Relaxed surfaces of Sc2TaN3 (Pnma)

Miller indices refer to the conventional cell with roughly a = 6.3 Å, b = 4.4 Å, c = 9.5 Å. A slab's termination, or an adsorbate's site, needn't be the most stable one. Unless it was free, the lattice is the bulk crystal's, which may come from another functional.

A (203) slab (60 N, 40 Sc and 20 Ta atoms), relaxed in r2SCAN:
120
Lattice="4.4317 0 0 0 26.6108 0 0 0 23.8816" pbc="T T F"
N 1.108 0.972 7.432
N 1.108 5.551 7.423
Sc 3.324 1.054 7.483
Sc 1.108 3.308 7.505
N 3.324 3.299 7.486
Sc 3.324 5.558 7.467
Sc 1.108 7.785 7.493
N 3.324 7.815 7.494
N 1.108 10.034 7.526
Sc 3.324 10.036 7.534
Sc 1.108 12.281 7.539
N 3.324 12.36 7.503
N 1.108 14.468 7.51
N 3.324 16.655 7.535
N 1.108 18.91 7.513
N 3.324 20.997 7.494
N 1.108 23.23 7.488
N 3.324 25.451 7.476
Sc 1.108 16.669 7.574
Sc 3.324 23.232 7.581
Ta 3.324 14.476 7.732
Ta 1.108 21.064 7.711
Ta 1.108 25.446 7.687
Ta 3.324 18.847 7.759
Ta 3.324 3.342 9.643
N 3.324 5.546 9.631
Sc 1.108 5.562 9.637
Sc 1.108 1.121 9.686
N 3.324 1.165 9.652
N 1.108 3.336 9.675
N 1.108 7.804 9.656
Ta 3.324 7.789 9.675
Ta 1.108 10.011 9.7
N 3.324 9.987 9.674
N 1.108 12.215 9.699
N 1.108 21.051 9.739
N 1.108 25.49 9.714
Sc 3.324 25.504 9.725
Sc 3.324 12.189 9.78
Ta 1.108 14.429 9.77
N 3.324 14.424 9.771
N 1.108 16.593 9.752
Sc 3.324 16.648 9.794
Sc 1.108 18.795 9.811
N 3.324 18.858 9.806
Sc 3.324 21.084 9.776
Sc 1.108 23.28 9.752
N 3.324 23.284 9.785
N 1.108 1.116 11.882
Sc 3.324 1.1 11.934
Ta 1.108 3.328 11.914
N 3.324 3.322 11.853
N 1.108 5.5 11.855
Sc 3.324 5.553 11.864
Sc 1.108 7.732 11.902
N 3.324 7.767 11.894
N 1.108 9.972 11.878
Sc 3.324 9.971 11.905
Sc 1.108 21.082 11.948
Ta 1.108 25.51 11.854
N 3.324 25.489 11.921
Sc 1.108 12.211 11.976
N 3.324 12.21 12.004
N 1.108 14.415 11.988
Sc 3.324 14.451 11.98
Sc 1.108 16.629 12.017
N 3.324 16.682 12.026
N 1.108 18.86 12.028
Ta 3.324 18.854 11.967
N 3.324 21.066 12
N 1.108 23.304 11.961
Ta 3.324 23.283 12.028
Sc 1.108 1.098 14.105
N 3.324 1.131 14.143
N 1.108 3.324 14.075
Sc 3.324 3.387 14.07
Sc 1.108 5.534 14.087
N 3.324 5.59 14.13
N 1.108 7.758 14.111
Ta 3.324 7.753 14.112
Sc 1.108 9.993 14.101
N 1.108 25.509 14.096
Sc 3.324 25.513 14.13
N 3.324 9.967 14.183
N 1.108 12.195 14.208
Ta 3.324 12.171 14.182
Ta 1.108 14.393 14.207
N 3.324 14.378 14.226
Sc 3.324 16.62 14.245
Ta 1.108 18.84 14.238
N 3.324 18.846 14.207
N 1.108 21.017 14.229
Sc 3.324 21.061 14.195
Sc 1.108 23.289 14.157
N 3.324 23.303 14.167
N 1.108 16.636 14.251
Ta 1.108 3.335 16.123
Ta 1.108 7.706 16.15
Ta 3.324 1.118 16.171
Ta 3.324 23.347 16.195
N 1.108 5.527 16.347
Sc 3.324 5.513 16.308
Sc 3.324 9.902 16.343
Sc 1.108 12.146 16.348
Sc 1.108 25.561 16.301
N 1.108 1.185 16.387
N 3.324 3.272 16.369
N 3.324 7.714 16.372
N 1.108 9.822 16.379
N 3.324 12.148 16.355
N 1.108 14.367 16.388
Sc 3.324 14.397 16.389
Sc 1.108 16.624 16.415
N 1.108 18.883 16.395
Sc 3.324 18.874 16.377
Sc 1.108 21.128 16.399
N 3.324 21.21 16.45
N 1.108 23.342 16.406
N 3.324 25.563 16.393
N 3.324 16.631 16.459
